Relaxed point defects in Ba2WMgO6 (Fm-3m)

Each is one defect in a periodic cell, named by the atoms that it adds and removes. Nearby atoms may have rearranged, and its site needn't be the most stable one. Unless it was free, the lattice is the bulk crystal's, which may come from another functional.

O in place of one Ba atom (Ba11Mg6O37W6, charge +1, atomic moments summing to 0.9 μB), loosely relaxed in r2SCAN:
60
Lattice="8.1128 4.0564 -4.0564 4.0564 -8.1128 -4.0564 -4.0564 -4.0564 -8.1128" pbc="T T T"
W 8.12 -8.081 -16.172
Ba 6.165 -6.07 -14.191
W 4.01 -8.177 -12.36
O 2.136 -8.109 -12.243
O 6.145 -4.072 -12.199
Mg 4.044 -4.043 -12.177
O 4.032 -1.94 -12.166
O 5.921 -8.111 -12.089
O 8.078 -5.979 -12.143
O 4.034 -6.26 -12.049
O -0.026 -4.071 -10.25
Ba 6.096 -6.063 -10.171
O 8.049 -4.049 -10.243
Ba 2.043 -2.073 -10.192
Ba 6.046 -2.038 -10.208
O 3.96 -0.032 -10.233
Ba 1.981 -6.105 -10.147
O 4.048 -4.052 -10.058
O 3.872 -8.406 -10.048
O -0.031 -8.082 -10.05
W 0.034 -8.144 -8.16
O 4.062 -5.994 -8.153
Mg 8.108 -4.116 -8.187
O 0.027 -1.93 -8.21
W 8.055 -0.183 -8.178
Mg 4.084 0.039 -8.153
O -0.069 -6.17 -8.124
O 8.091 -6.195 -8.118
O -2.161 -4.072 -8.127
O 2.119 -4.067 -8.123
W 4.054 -4.051 -8.135
O 5.985 -4.053 -8.105
O 10.202 -4.085 -8.145
Mg -0.055 -4.044 -8.089
O 4.048 -2.12 -8.118
O 8.132 -2 -8.071
O 6.186 -0.063 -8.114
O 1.908 -8.012 -8.035
Mg 4.042 -7.975 -7.968
O 8.081 0.119 -6.26
O 4.045 -4.075 -6.188
Ba 2.024 -6.105 -6.1
Ba 6.035 -6.13 -6.062
O 8.135 -4.016 -6.065
Ba 2.08 -2.073 -6.131
Ba 6.01 -2.024 -6.089
Ba 6.064 2.032 -6.105
O 4.049 -8.145 -5.995
O 0.027 -4.142 -5.984
O 4.046 -0.008 -6.003
O -0.677 -1.62 -5.685
O -0.19 -1.928 -4.355
O 3.96 -6.186 -4.105
O 1.858 -3.966 -4.053
O 4.046 -1.95 -4.074
O 2.088 -0.016 -4.078
W 4.028 -0.017 -4.067
O 5.974 -0.023 -4.072
Mg 4.076 -4.096 -4.027
Ba 2.021 -2.043 -2.008

O in place of one Mg atom (Ba12Mg5O37W6, charge +2), loosely relaxed in r2SCAN:
60
Lattice="8.1128 4.0564 -4.0564 4.0564 -8.1128 -4.0564 -4.0564 -4.0564 -8.1128" pbc="T T T"
W 8.083 -8.118 -16.203
Ba 6.137 -6.108 -14.207
W 4.026 -8.153 -12.427
O 8.068 -5.994 -12.174
O 6.096 -4.068 -12.188
W 7.992 -4.087 -12.191
Mg 4.034 -4.044 -12.154
O 2.169 -8.137 -12.075
O 5.894 -8.129 -12.072
O 4.045 -6.27 -12.106
O 4.058 -1.932 -12.123
O 8.047 -4.077 -10.256
Ba 1.942 -10.191 -10.189
O 0.062 -4.044 -10.223
Ba 2.079 -2.086 -10.158
Ba 6.024 -2.043 -10.18
O 4.025 0.02 -10.163
O -0.085 -8.124 -10.055
Ba 2.024 -6.071 -10.098
Ba 6.05 -6.136 -10.073
O 4.07 -4.018 -10.048
O 4.054 -8.284 -9.81
O 3.867 -8.531 -8.508
Mg 8.107 -4.159 -8.214
W 8.129 -0.254 -8.155
O 1.804 -8.014 -8.123
O -0.066 -6.175 -8.111
O 8.175 -6.178 -8.119
O 4.06 -5.883 -8.132
O -2.125 -4.032 -8.062
Mg 0.005 -4.048 -8.117
O 2.129 -4.01 -8.088
W 4.087 -4.036 -8.115
O 6.02 -4.023 -8.111
O 10.206 -4.049 -8.069
O 4.081 -2.061 -8.099
O 8.135 -2.041 -8.129
O -0.021 -1.902 -8.08
Mg 4.056 0 -8.094
O 6.259 0.081 -8.134
O 8.131 0.069 -6.274
Ba 2.123 -6.163 -6.201
Ba 5.98 -6.214 -6.183
O 4.097 -4.038 -6.156
O 8.083 -4.07 -6.099
Ba 2.119 -2.066 -6.118
Ba 6.006 -2.007 -6.075
Ba 6.091 2.061 -6.088
O 0.011 -4.016 -5.961
O 4.13 0.009 -6.008
O 4.037 -8.13 -5.877
O -0.004 -1.72 -4.16
O 1.879 -3.97 -4.082
Mg 4.057 -4.048 -4.056
O 2.265 -0.03 -4.083
W 4.113 -0.002 -4.052
O 6.075 -0.015 -4.078
O 4.032 -6.155 -4.024
O 4.132 -1.951 -4.049
Ba 2.024 -1.951 -2.053

O in place of one Mg atom (Ba12Mg5O37W6, charge -2), loosely relaxed in r2SCAN:
60
Lattice="8.1128 4.0564 -4.0564 4.0564 -8.1128 -4.0564 -4.0564 -4.0564 -8.1128" pbc="T T T"
Ba 6.071 -6.052 -14.193
O 2.078 -8.074 -12.223
W 4.015 -8.083 -12.228
O 5.969 -8.086 -12.231
O 4.035 -6.137 -12.229
Mg 4.043 -4.019 -12.167
O 6.104 -4.021 -12.159
W -0.008 -12.122 -12.148
O 8.047 -5.977 -12.145
W 8.068 -4.048 -12.14
O 4.041 -1.901 -12.101
O 4.034 -8.105 -10.378
Ba 1.986 -10.061 -10.199
O 0.055 -4.06 -10.215
O 8.046 -4.05 -10.202
Ba 2.016 -1.996 -10.16
O 4.047 0.07 -10.193
Ba 2.067 -6.127 -10.086
Ba 6.006 -6.13 -10.098
O 4.036 -4.014 -10.062
Ba 6.064 -1.983 -10.126
O -0.069 -8.064 -10.041
O -0.039 -1.912 -8.207
O 1.788 -8.072 -8.116
O -0.039 -6.134 -8.053
O 8.176 -6.137 -8.094
O 4.024 -5.86 -8.112
O -2.103 -4.028 -8.064
Mg 0.005 -4.009 -8.1
O 2.095 -3.986 -8.111
W 4.047 -4.009 -8.129
O 5.981 -4.011 -8.127
Mg 8.091 -4.028 -8.118
O 10.221 -3.989 -8.087
O 4.037 -2.051 -8.148
O 8.065 -1.913 -8.138
O 6.146 -0.108 -8.124
Mg 4.084 0.041 -8.131
Ba 2.076 -6.116 -6.152
Ba 6.028 -6.11 -6.154
O 4.05 -3.974 -6.188
Ba 2.07 -1.924 -6.232
O 8.125 0.097 -6.215
O 8.074 -4.008 -6.068
Ba 6.071 -1.977 -6.103
O 0 -3.938 -5.994
O 4.084 0.036 -6.004
Ba 6.05 2.081 -6.027
O 4.061 -8.112 -5.88
O 4.11 -6.143 -4.057
O 1.981 -4.362 -4.103
W 0.027 -4.062 -4.08
Mg 4.004 -4.03 -4.077
O 0.854 -2.233 -4.059
O -0.572 -2.073 -4.063
O 4.046 -1.921 -4.056
O 6.04 0.024 -4.074
O 2.243 0.114 -4.051
W 4.07 0.004 -4.044
Ba 2.071 -1.942 -1.877

O in place of one Mg atom (Ba12Mg5O37W6, charge -4), loosely relaxed in r2SCAN:
60
Lattice="8.1128 4.0564 -4.0564 4.0564 -8.1128 -4.0564 -4.0564 -4.0564 -8.1128" pbc="T T T"
W 8.046 -8.057 -16.126
Ba 6.049 -6.072 -14.177
O 2.058 -8.085 -12.207
W 3.991 -8.147 -12.218
O 5.953 -8.107 -12.157
O 4.042 -6.162 -12.249
Mg 4.071 -4.032 -12.192
O 4.042 -1.889 -12.155
O 8.086 -6.01 -12.147
O 6.132 -4.075 -12.147
W 8.12 -4.079 -12.146
O 3.948 -8.042 -10.362
O 0.012 -4.026 -10.286
Ba 1.976 -10.098 -10.193
Ba 5.939 -5.986 -10.239
O 8.089 -4.075 -10.215
Ba 6.045 -2.045 -10.15
Ba 2.066 -6.109 -10.117
O 4.042 -3.977 -10.061
Ba 2.023 -2.014 -10.083
O 4.064 0.031 -10.108
O -0.023 -8.126 -10.043
O 3.947 -5.858 -8.18
O 6.128 -0.281 -8.156
W 8.046 -0.098 -8.167
O 1.831 -8.101 -8.125
O -0.021 -6.183 -8.099
O 8.479 -6.096 -8.109
O 5.952 -4.069 -8.118
Mg 8.118 -4.101 -8.089
O -2.163 -4.014 -8.128
Mg -0.028 -4.033 -8.135
O 2.057 -4.017 -8.14
W 3.99 -4.001 -8.077
O 3.998 -2.086 -8.096
O 8.12 -2.059 -8.141
O -0.05 -1.945 -8.115
Mg 4.061 -0.021 -8.065
O 10.183 -4.012 -7.826
Ba 5.843 -6.468 -6.363
O 4.005 -4.051 -6.166
O 8.1 -0.012 -6.222
Ba 6.292 2.136 -6.195
Ba 1.977 -6.027 -6.123
O -0.025 -4.219 -6.074
Ba 6.074 -2.082 -6.099
O 4.424 -0.001 -6.072
O 8.055 -4.074 -6.023
O 3.678 -7.866 -5.718
Ba 1.791 -1.747 -5.704
O 2.533 0.454 -4.511
O -0.371 -2.392 -4.304
O 1.893 -4.04 -4.097
Mg 4.03 -4.033 -4.078
O 4.067 -1.883 -4.083
W 4.252 0.086 -4.142
O 6.171 -0.019 -4.036
O 4.033 -6.094 -3.894
O 1.016 -0.707 -3.34
Ba 2.106 -2.114 -1.94

O in place of one Mg atom (Ba12Mg5O37W6, charge +1, atomic moments summing to 0.9 μB), loosely relaxed in r2SCAN:
60
Lattice="8.1128 4.0564 -4.0564 4.0564 -8.1128 -4.0564 -4.0564 -4.0564 -8.1128" pbc="T T T"
W 8.082 -8.105 -16.202
Ba 6.144 -6.076 -14.179
W 4.027 -8.164 -12.414
O 8.014 -6.003 -12.162
O 6.065 -4.07 -12.189
W 8.017 -4.05 -12.173
O 2.164 -8.146 -12.082
O 5.898 -8.148 -12.092
O 4.039 -6.283 -12.1
Mg 4.047 -4.036 -12.149
O 4.037 -1.922 -12.125
Ba 1.938 -10.167 -10.161
O 0.081 -4.053 -10.216
O 8.02 -4.062 -10.232
Ba 2.082 -2.084 -10.162
Ba 6.017 -2.048 -10.197
O 4.017 0.022 -10.166
O -0.103 -8.105 -10.064
Ba 2.03 -6.102 -10.084
Ba 6.062 -6.122 -10.099
O 4.061 -4.014 -10.037
O 4.09 -8.275 -9.862
O 4.009 -8.534 -8.53
Mg 8.106 -4.154 -8.209
W 8.127 -0.242 -8.164
O 1.746 -8.117 -8.129
O -0.093 -6.161 -8.107
O 8.196 -6.176 -8.116
O 4.06 -5.884 -8.123
Mg -0.007 -4.058 -8.115
O -2.141 -4.019 -8.065
O 2.127 -4.009 -8.075
W 4.075 -4.035 -8.106
O 6.014 -4.026 -8.095
O 10.198 -4.033 -8.075
O 4.086 -2.056 -8.095
O 8.123 -2.034 -8.128
O -0.026 -1.918 -8.094
Mg 4.052 0.017 -8.096
O 6.255 0.081 -8.146
O 8.12 0.071 -6.283
Ba 2.113 -6.183 -6.216
Ba 5.98 -6.215 -6.18
O 8.079 -4.069 -6.093
O 4.091 -4.034 -6.147
Ba 2.12 -2.054 -6.109
Ba 6.007 -2.005 -6.073
Ba 6.097 2.068 -6.118
O 0.008 -4.03 -5.974
O 4.139 0.008 -6.004
O 4.033 -8.117 -5.88
O 0.035 -1.755 -4.188
O 1.88 -3.982 -4.092
O 2.296 -0.009 -4.055
W 4.134 -0.004 -4.051
O 6.091 -0.022 -4.072
O 4.018 -6.145 -4.026
Mg 4.05 -4.051 -4.048
O 4.14 -1.953 -4.046
Ba 2.012 -1.967 -2.042

O in place of one Mg atom (Ba12Mg5O37W6, charge -3, atomic moments summing to 0.9 μB), loosely relaxed in r2SCAN:
60
Lattice="8.1128 4.0564 -4.0564 4.0564 -8.1128 -4.0564 -4.0564 -4.0564 -8.1128" pbc="T T T"
W 8.07 -8.077 -16.147
Ba 6.048 -6.096 -14.184
O 2.052 -8.101 -12.218
W 3.986 -8.148 -12.214
O 5.949 -8.121 -12.161
O 4.026 -6.177 -12.231
O 8.061 -6.002 -12.155
O 6.108 -4.063 -12.159
W 8.087 -4.067 -12.156
Mg 4.058 -4.047 -12.177
O 4.044 -1.913 -12.131
O 3.958 -8.093 -10.363
O -0.009 -4.039 -10.274
Ba 5.939 -5.99 -10.231
O 8.061 -4.067 -10.222
Ba 2.009 -10.116 -10.135
O -0.056 -8.11 -10.052
Ba 2.06 -6.123 -10.101
Ba 2.025 -2.002 -10.103
Ba 6.047 -2.039 -10.128
O 4.049 0.023 -10.13
O 4.025 -3.993 -10.048
O 6.14 -0.185 -8.168
O 1.803 -8.104 -8.12
O -0.056 -6.172 -8.114
O 8.422 -6.106 -8.102
O 3.957 -5.858 -8.133
O 5.949 -4.061 -8.104
Mg 8.113 -4.09 -8.095
O -2.146 -4.039 -8.108
Mg -0.029 -4.044 -8.125
O 2.052 -4.004 -8.122
W 3.986 -4.007 -8.076
O 3.998 -2.076 -8.084
O -0.064 -1.957 -8.139
O 8.105 -2.038 -8.134
W 8.071 -0.077 -8.148
Mg 4.056 -0.015 -8.077
O 10.196 -4.001 -7.925
Ba 5.931 -6.304 -6.272
O 3.993 -4.027 -6.154
O 8.101 -0.038 -6.198
Ba 2.009 -6.088 -6.108
Ba 6.081 -2.065 -6.109
O 4.372 -0.008 -6.062
Ba 6.17 2.086 -6.141
O -0.001 -4.155 -6.043
O 8.055 -4.084 -6.034
Ba 1.875 -1.841 -5.864
O 3.788 -8.007 -5.774
O 2.506 0.431 -4.496
O -0.263 -2.336 -4.163
O 1.911 -4.062 -4.074
Mg 4.028 -4.043 -4.067
O 4.047 -1.893 -4.071
W 4.23 0.054 -4.109
O 4.056 -6.126 -3.957
O 6.144 -0.011 -4.043
O 1.149 -0.493 -3.542
Ba 2.035 -2.099 -1.957

O in place of one W atom (Ba12Mg6O37W5, charge -2), loosely relaxed in r2SCAN:
60
Lattice="8.1128 4.0564 -4.0564 4.0564 -8.1128 -4.0564 -4.0564 -4.0564 -8.1128" pbc="T T T"
Ba 6.301 -6.204 -14.322
O 3.884 -1.819 -12.334
O 2.149 -8.055 -12.206
W 4.068 -8.133 -12.197
O 4.085 -6.182 -12.185
Mg 4.078 -4.208 -12.211
O 5.975 -8.101 -12.081
O 8.07 -5.957 -12.113
O 6.161 -3.972 -12.143
Ba 1.788 -10.374 -10.358
O 4.018 -8.118 -10.252
O 0.106 -4.053 -10.266
Ba 5.971 -1.811 -10.263
O 8.107 -4.041 -10.189
Ba 2.042 -6.104 -10.139
Ba 6.067 -6.067 -10.148
O 4.047 -4.034 -10.086
Ba 2.116 -1.945 -10.134
O 0.002 -8.036 -9.998
O 3.982 -0.074 -9.961
Mg 3.991 -8.169 -8.26
O 10.313 -4.229 -8.267
O -1.821 -4.13 -8.18
W 0.011 -8.078 -8.083
O 1.943 -8.144 -8.094
O 0.113 -6.179 -8.068
O 8.105 -6.166 -8.127
O 4.038 -6.027 -8.103
Mg 0.083 -4.072 -8.102
O 2.129 -4.063 -8.126
W 4.056 -4.05 -8.103
O 5.968 -4.077 -8.117
Mg 7.952 -4.064 -8.131
O 4.049 -2.151 -8.061
O 8.17 -1.954 -8.088
O 0.055 -1.921 -8.131
Mg 4.028 -0.016 -8.058
O 6.206 -0.033 -8.056
O 4.044 -4.005 -6.205
Ba 6.012 1.963 -6.194
Ba 2.012 -2.018 -6.062
Ba 6.107 -2.032 -6.102
O 8.139 0.01 -6.142
O 3.915 -8.266 -5.952
Ba 2.114 -6.089 -5.983
O 8.16 -4.063 -6.033
O 4.033 -0.006 -5.99
Ba 5.924 -6.246 -5.867
O 0.071 -4.058 -5.948
O 7.728 3.644 -4.415
O 3.993 -5.882 -4.104
O -0.03 -2.11 -4.055
O 4.066 -1.916 -4.06
O 6.012 0.007 -4.106
W 0.03 -4.046 -4.034
O 1.931 -3.956 -4.019
Mg 4.043 -3.981 -4.044
O 2.101 -0.001 -4.02
W 4.063 0.029 -4.031
Ba 2.04 -1.943 -1.943

O in place of one W atom (Ba12Mg6O37W5, charge -4), loosely relaxed in r2SCAN:
60
Lattice="8.1128 4.0564 -4.0564 4.0564 -8.1128 -4.0564 -4.0564 -4.0564 -8.1128" pbc="T T T"
Ba 6.306 -6.221 -14.34
W 4.063 -8.112 -12.174
O 2.143 -8.028 -12.152
O 4.083 -6.156 -12.158
Mg 4.065 -4.133 -12.224
O 6.17 -4.012 -12.16
O 4.043 -2.105 -12.173
O 5.981 -8.075 -12.069
O 8.087 -5.959 -12.11
Ba 1.796 -10.37 -10.349
O 0.103 -4.061 -10.264
Ba 5.959 -1.792 -10.291
O 4.03 -8.092 -10.225
O 8.07 -4.049 -10.222
Ba 2.183 -1.861 -10.213
Ba 2.041 -6.094 -10.125
Ba 6.065 -6.058 -10.148
O 4.056 -4.048 -10.056
O -0.021 -8.019 -10.016
O 4.023 -0.032 -9.932
Mg 3.993 -8.177 -8.207
W -0.004 -8.074 -8.099
O 1.921 -8.146 -8.136
O 0.113 -6.173 -8.075
O 8.069 -6.192 -8.137
O 4.041 -5.995 -8.127
O -1.789 -4.081 -8.144
Mg 0.12 -4.065 -8.09
W 4.068 -4.051 -8.104
O 5.983 -4.068 -8.108
Mg 8.016 -4.069 -8.139
O 10.017 -4.077 -8.075
O 2.144 -4.046 -8.122
O 4.06 -2.136 -8.052
O 0.074 -1.899 -8.101
O 8.118 -1.946 -8.106
O 6.203 -0.023 -8.057
Mg 4.054 0.004 -8.032
O 4.08 -8.142 -6.219
O 4.05 -4.003 -6.19
O 8.135 -0.027 -6.177
Ba 6.052 1.999 -6.173
Ba 2.02 -2.028 -6.064
Ba 6.109 -2.034 -6.101
O 0.097 -4.083 -5.969
O 8.098 -4.043 -5.978
O 4.059 -0.007 -5.998
Ba 2.182 -6.2 -5.911
Ba 5.915 -6.259 -5.847
O 7.489 3.387 -4.654
O 4.04 -5.866 -4.07
W 0.032 -4.064 -4.054
O -0.038 -2.139 -4.108
O 4.052 -1.926 -4.066
O 2.124 -0.028 -4.084
O 5.994 -0.036 -4.116
O 1.935 -3.967 -4.021
Mg 4.036 -3.957 -4.022
W 4.058 0.021 -4.033
Ba 1.949 -1.886 -1.886

O in place of one W atom (Ba12Mg6O37W5, charge -6), loosely relaxed in r2SCAN:
60
Lattice="8.1128 4.0564 -4.0564 4.0564 -8.1128 -4.0564 -4.0564 -4.0564 -8.1128" pbc="T T T"
Ba 6.278 -6.257 -14.38
W 4.037 -8.119 -12.187
O 4.077 -6.161 -12.197
Mg 4.102 -4.161 -12.186
O 5.968 -8.063 -12.064
O 2.117 -8.01 -12.111
O 6.238 -4.16 -12.147
W 8.173 -4.083 -12.075
O 4.098 -2.266 -12.111
O 8.203 -5.984 -12.009
Ba 1.81 -10.347 -10.304
O 0.036 -4.062 -10.256
Ba 2.25 -1.814 -10.323
Ba 5.902 -1.808 -10.328
O 3.993 -8.022 -10.238
O 8.022 -4.009 -10.171
Ba 2.017 -6.075 -10.111
Ba 6.099 -6.073 -10.138
O 4.07 -4.18 -10
O 0.065 -8.047 -9.939
O 4.038 0.015 -9.883
Mg 3.994 -8.143 -8.308
O 8.028 -6.209 -8.138
O 4.039 -6.026 -8.051
O -1.789 -4.069 -8.089
Mg 0.109 -4.069 -8.073
O 2.128 -4.063 -8.112
W 4.056 -4.083 -8.079
O 5.96 -4.082 -8.061
Mg 7.963 -4.03 -8.081
O 4.052 -2.16 -8.063
O 8.024 -1.902 -8.072
W 8.073 0.044 -8.094
O 1.978 -8.107 -8.021
O 0.108 -6.191 -8.047
O 9.842 -4.059 -7.971
O 0.07 -1.898 -8.047
Mg 4.106 0.039 -7.985
O 6.173 -0.002 -8.047
O 4.019 -4.001 -6.153
O 8.12 0.013 -6.179
Ba 2.026 -2.042 -6.069
Ba 6.09 -1.994 -6.08
O 0.09 -4.116 -5.971
O 4.142 -0.057 -5.994
O 7.978 -4.078 -5.943
Ba 5.813 -6.336 -5.786
Ba 2.003 -6.1 -5.842
Ba 6.338 2.277 -5.794
O 3.737 -7.799 -5.53
O -0.106 -2.138 -4.271
O 2.16 -0.049 -4.267
O 5.986 -0.078 -4.062
O 1.905 -3.93 -3.994
Mg 4.03 -3.931 -3.99
O 4.047 -1.944 -4.019
W 4.051 0.025 -4.039
O 4.031 -5.802 -3.936
O 0.439 -0.418 -2.473
Ba 2.067 -2.083 -1.761

O in place of one W atom (Ba12Mg6O37W5, charge -1, atomic moments summing to 0.8 μB), loosely relaxed in r2SCAN:
60
Lattice="8.1128 4.0564 -4.0564 4.0564 -8.1128 -4.0564 -4.0564 -4.0564 -8.1128" pbc="T T T"
Ba 6.296 -6.197 -14.324
O 3.888 -1.816 -12.335
O 2.155 -8.056 -12.207
W 4.071 -8.13 -12.203
O 4.091 -6.189 -12.19
Mg 4.071 -4.214 -12.208
O 5.993 -8.113 -12.125
O 8.072 -5.949 -12.126
O 6.156 -3.981 -12.148
Ba 1.847 -10.281 -10.281
O 4.037 -8.119 -10.259
Ba 6.066 -6.077 -10.153
O 0.045 -4.049 -10.239
O 8.106 -4.036 -10.195
Ba 5.998 -1.875 -10.213
Ba 2.034 -6.095 -10.135
O 4.05 -4.035 -10.084
Ba 2.101 -1.966 -10.143
O 0.003 -8.037 -10.002
O 4.048 -0.05 -9.992
Mg 4.001 -8.158 -8.261
O 10.331 -4.223 -8.269
O -1.885 -4.123 -8.157
W -0.003 -8.071 -8.083
O 1.934 -8.122 -8.098
O 0.052 -6.154 -8.076
O 8.102 -6.169 -8.123
O 4.041 -6.025 -8.1
O 2.127 -4.061 -8.125
W 4.052 -4.054 -8.105
O 5.969 -4.077 -8.12
Mg 7.956 -4.071 -8.131
Mg 0.086 -4.045 -8.082
O 4.054 -2.149 -8.073
O 8.164 -1.958 -8.095
O 0.04 -1.927 -8.129
Mg 4.046 -0.025 -8.054
O 6.205 -0.035 -8.054
O 4.048 -4.012 -6.203
Ba 6.007 1.958 -6.187
Ba 2.018 -2.023 -6.064
Ba 6.104 -2.034 -6.094
O 8.136 0.003 -6.146
Ba 2.103 -6.085 -5.999
O 0.054 -4.053 -5.953
O 8.16 -4.07 -6.037
O 4.026 -0.007 -5.981
O 3.919 -8.264 -5.934
Ba 5.949 -6.188 -5.923
O 7.719 3.645 -4.433
O 4.048 -5.914 -4.088
O -0.023 -2.115 -4.052
O 5.998 0.003 -4.078
W 0.025 -4.056 -4.036
O 1.939 -3.988 -4.019
Mg 4.059 -3.983 -4.049
O 4.057 -1.918 -4.049
O 2.093 -0.002 -4.017
W 4.053 0.024 -4.027
Ba 2.021 -1.989 -1.98

O in place of one W atom (Ba12Mg6O37W5, charge -3, atomic moments summing to 0.9 μB), loosely relaxed in r2SCAN:
60
Lattice="8.1128 4.0564 -4.0564 4.0564 -8.1128 -4.0564 -4.0564 -4.0564 -8.1128" pbc="T T T"
Ba 6.263 -6.17 -14.308
W 4.051 -8.125 -12.186
O 2.137 -8.047 -12.191
O 4.084 -6.169 -12.176
Mg 4.061 -4.163 -12.198
O 3.822 -1.908 -12.199
O 5.978 -8.1 -12.079
O 8.062 -5.958 -12.131
O 6.145 -3.967 -12.134
Ba 1.818 -10.343 -10.349
O 4.025 -8.097 -10.255
O 0.075 -4.062 -10.27
Ba 5.995 -1.844 -10.262
Ba 6.088 -6.057 -10.158
O 8.14 -4.053 -10.204
Ba 2.023 -6.092 -10.147
O 4.052 -3.998 -10.083
Ba 2.071 -1.983 -10.086
O -0.066 -8.014 -10.02
O 3.999 -0.042 -9.943
O 1.9 -8.151 -8.212
Mg 4.002 -8.16 -8.249
O 4.041 -5.973 -8.202
W -0.005 -8.064 -8.113
O 0.112 -6.176 -8.07
O 8.112 -6.166 -8.128
O 10.251 -4.284 -8.122
O -1.84 -4.13 -8.112
Mg 0.085 -4.092 -8.084
W 4.068 -4.053 -8.114
O 5.984 -4.054 -8.125
Mg 7.989 -4.08 -8.115
O 2.135 -4.042 -8.134
O 4.053 -2.128 -8.056
O 8.187 -1.977 -8.076
O 0.047 -1.92 -8.11
O 6.212 -0.05 -8.078
Mg 4.05 -0.004 -8.02
O 4.009 -8.171 -6.33
O 4.046 -4.03 -6.207
O 8.135 0.033 -6.16
Ba 6.133 2.073 -6.202
Ba 2.028 -2.031 -6.066
Ba 6.11 -2.023 -6.101
Ba 2.205 -6.22 -5.966
O 0.093 -4.125 -5.971
O 8.153 -4.054 -6.007
O 4.1 0.013 -6.006
Ba 5.853 -6.323 -5.856
O -0.037 -2.158 -4.171
W 0.045 -4.068 -4.067
O 4.072 -1.915 -4.081
O 2.155 -0.002 -4.134
W 4.08 0.038 -4.059
O 6.023 -0.015 -4.095
O 3.994 -5.897 -4.041
O 1.936 -3.959 -4.026
Mg 4.026 -3.971 -4.032
O 7.636 3.573 -4.045
Ba 1.909 -1.852 -1.931

O in place of one W atom (Ba12Mg6O37W5, charge -5, atomic moments summing to 0.9 μB), loosely relaxed in r2SCAN:
60
Lattice="8.1128 4.0564 -4.0564 4.0564 -8.1128 -4.0564 -4.0564 -4.0564 -8.1128" pbc="T T T"
Ba 6.293 -6.266 -14.394
W 4.062 -8.115 -12.179
O 4.082 -6.167 -12.16
Mg 4.108 -4.168 -12.193
O 6.226 -4.159 -12.176
O 4.069 -2.283 -12.174
O 5.981 -8.06 -12.066
O 2.137 -8.029 -12.13
W 8.148 -4.084 -12.106
O 8.189 -5.985 -12.028
Ba 5.884 -1.792 -10.373
Ba 1.84 -10.353 -10.309
Ba 2.276 -1.818 -10.345
O 4.018 -8.076 -10.217
O 0.088 -4.056 -10.249
O 8.005 -4.021 -10.2
Ba 2.027 -6.104 -10.105
Ba 6.092 -6.077 -10.128
O 0.055 -8.074 -9.978
O 4.068 -4.163 -9.998
O 4.048 0.019 -9.895
Mg 4.001 -8.14 -8.255
O 0.099 -6.195 -8.071
O 8.033 -6.215 -8.116
Mg 0.114 -4.055 -8.094
O 2.13 -4.06 -8.102
W 4.058 -4.066 -8.08
O 5.971 -4.093 -8.058
O 9.862 -4.063 -8.068
O -1.773 -4.04 -8.149
Mg 7.971 -4.023 -8.119
O 4.063 -2.151 -8.061
O 0.092 -1.895 -8.088
O 8.01 -1.908 -8.12
W 8.085 0.027 -8.081
O 1.969 -8.122 -8.02
O 4.041 -6.021 -8.04
Mg 4.095 0.037 -8
O 6.179 0.032 -8.015
O 4.332 -8.374 -6.36
O 4.033 -3.993 -6.156
O 8.139 -0.071 -6.176
Ba 2.014 -2.034 -6.052
Ba 6.089 -2.013 -6.083
O 0.067 -4.054 -5.962
O 8.035 -4.057 -5.956
O 4.079 -0.035 -5.983
Ba 1.99 -6.085 -5.913
Ba 6.241 2.15 -5.852
Ba 5.94 -6.237 -5.838
O 3.72 -7.795 -5.234
O -0.048 -2.118 -4.115
O 5.975 -0.094 -4.082
O 2.126 -0.046 -4.124
O 4.066 -5.837 -4.02
O 1.914 -3.978 -4.007
Mg 4.028 -3.95 -4.017
O 4.03 -1.953 -4.025
W 4.05 0.006 -4.02
Ba 2.014 -2.039 -1.793

O in place of one W atom (Ba12Mg6O37W5, charge +1, atomic moments summing to 2.5 μB), loosely relaxed in r2SCAN:
60
Lattice="8.1128 4.0564 -4.0564 4.0564 -8.1128 -4.0564 -4.0564 -4.0564 -8.1128" pbc="T T T"
Ba 6.19 -6.102 -14.22
O 3.872 -1.81 -12.3
O 2.1 -8.14 -12.213
W 4.059 -8.145 -12.218
O 5.976 -8.12 -12.178
O 4.042 -6.212 -12.21
Mg 4.035 -4.212 -12.2
O 6.141 -4.008 -12.166
W 8.094 -4.032 -12.157
O 8.059 -5.953 -12.134
O 4.043 -8.126 -10.279
Ba 2.006 -10.192 -10.181
O 0.05 -4.032 -10.244
O 8.111 -4.031 -10.215
Ba 6.04 -1.979 -10.185
Ba 2.018 -6.098 -10.146
Ba 6.054 -6.083 -10.144
O 4.041 -4.053 -10.076
Ba 2.059 -2.026 -10.141
O -0.018 -8.055 -10.021
O 4.218 0.031 -9.985
Mg 4.022 -8.14 -8.27
O -1.859 -4.225 -8.165
O 1.923 -8.113 -8.115
O 8.113 -6.162 -8.127
O 0.004 -6.142 -8.087
O 4.036 -6.028 -8.099
O 2.125 -4.07 -8.127
W 4.046 -4.062 -8.107
O 5.964 -4.082 -8.117
Mg 7.964 -4.073 -8.137
O 10.434 -4.061 -8.126
Mg 0.124 -4.036 -8.099
O 4.035 -2.148 -8.095
O 8.138 -1.958 -8.104
O 0.017 -1.943 -8.134
O 6.148 -0.018 -8.122
W 8.124 -0.012 -8.106
Mg 4.008 -0.024 -7.995
O 4.029 -4.042 -6.195
O 8.093 -0.01 -6.167
Ba 6 1.976 -6.156
Ba 2.045 -6.074 -6.072
Ba 2.029 -2.025 -6.072
Ba 6.07 -2.044 -6.099
Ba 6.041 -6.167 -6.04
O 8.149 -4.075 -6.043
O 0.042 -4.046 -5.959
O 4.012 0 -5.976
O 3.91 -8.226 -5.863
O 7.782 3.68 -4.422
Mg 4.031 -3.934 -4.053
O 4.04 -1.91 -4.051
O 5.989 0 -4.083
O 4.254 -5.938 -4.039
O 1.929 -4.047 -4.019
O -0.016 -2.123 -4.044
O 2.092 0.008 -4.014
W 4.051 0.022 -4.036
Ba 2.007 -2.013 -2.016
